Relaxed structures: R-3m KLaTe2(01-12) on P21 Te2O5(10-1)

1 cell of KLaTe2(01-12) on 1 of Te2O5(10-1), with [2-1-10] along [010]; the film is strained by −0.2% and −2.5% in the plane and +1.3% along its normal. The learned potential PET-MAD placed the film on the substrate, for up to three pairs of terminations. DFT then relaxed up to 6 Å on each side of the interface, with the rest of the substrate held and the rest of the film rigid, and the same atoms of each slab alone.

The interface (5 K, 5 La, 40 O and 26 Te atoms), relaxed in r2SCAN+rVV10:
76
Lattice="4.6808 0 0 0 8.3112 0 0 0 53.76" pbc="T T F"
O 3.76 1.357 7.307
O 3.308 6.88 7.819
Te 4.579 5.398 8.415
Te 4.166 0.156 8.561
O 0.825 7.078 8.861
O 1.592 4.603 9.065
O 0.818 1.357 9.387
O 3.154 0.047 10.167
O 3.939 5.278 10.264
O 2.861 2.749 10.359
Te 2.275 4.508 10.92
Te 1.852 1.221 11
O 0.983 8.001 11.643
O 0.742 2.595 11.859
O 3.051 1.174 12.552
O 3.36 4.062 12.704
Te 4.176 2.538 13.423
Te 0.009 7.54 13.394
O 0.438 0.985 14.021
O 1.652 6.898 14.015
O 0.71 3.644 14.391
O 3.051 2.309 14.969
O 2.779 4.969 15.338
O 3.993 7.367 15.344
Te 1.836 3.416 15.936
Te 2.35 6.725 15.966
O 0.985 1.897 16.587
O 0.724 4.744 16.834
O 3.064 3.344 17.454
O 3.325 6.191 17.701
Te 0.009 1.363 18.322
Te 4.176 4.672 18.352
O 1.652 0.721 18.944
O 0.438 3.119 18.95
O 0.71 5.778 19.319
O 3.051 4.443 19.897
O 3.993 1.189 20.273
O 2.779 7.102 20.267
Te 2.35 0.547 20.894
Te 1.836 5.549 20.864
O 1.018 4.03 21.592
O 0.699 6.867 21.715
O 3.087 5.521 22.431
O 3.281 0.059 22.616
Te 4.557 3.594 23.284
Te 4.227 6.916 23.288
O 1.46 2.718 23.95
O 0.475 5.296 23.964
O 0.809 8.095 24.02
O 3.203 6.695 24.904
O 3.823 3.411 25.204
O 2.919 0.929 25.334
Te 2.124 2.605 25.799
Te 1.764 7.732 25.835
O 1.033 1.13 26.918
K 4.338 5.416 26.939
O 2.767 7.366 27.551
Te 4.1 2.637 28.786
La 1.953 0.353 29.106
Te 2.578 3.167 31.082
Te 4.49 7.464 31.098
La 0.038 1.689 32.979
K 2.378 5.845 32.981
Te 2.378 0.451 34.847
Te 0.037 4.185 35.017
La 2.378 2.947 36.882
K 0.037 7.103 36.883
Te 0.038 1.708 38.749
Te 2.377 5.443 38.92
K 2.378 0.049 40.786
La 0.038 4.204 40.784
Te 2.378 2.883 42.593
Te 0.036 6.733 42.826
La 2.378 5.255 44.645
K 0.044 1.395 44.732
Te 0.037 4.412 46.447

The strained slab of R-3m KLaTe2(01-12) alone (5 K, 5 La and 10 Te atoms), relaxed in r2SCAN+rVV10:
20
Lattice="4.6808 0 0 0 8.3112 0 0 0 33.6" pbc="T T F"
Te 4.574 1.285 7.237
K 4.58 4.301 8.933
La 2.231 0.439 9.039
Te 4.574 7.271 10.859
Te 2.234 2.82 11.085
La 4.576 1.489 12.895
K 2.235 5.645 12.897
Te 2.236 0.25 14.763
Te 4.575 3.985 14.933
La 2.235 2.747 16.798
K 4.575 6.903 16.799
Te 4.576 1.508 18.665
Te 2.234 5.243 18.835
La 4.576 4.004 20.7
K 2.235 8.16 20.701
Te 2.235 2.683 22.509
Te 4.574 6.533 22.742
K 4.582 1.195 24.648
La 2.235 5.055 24.561
Te 4.575 4.212 26.363
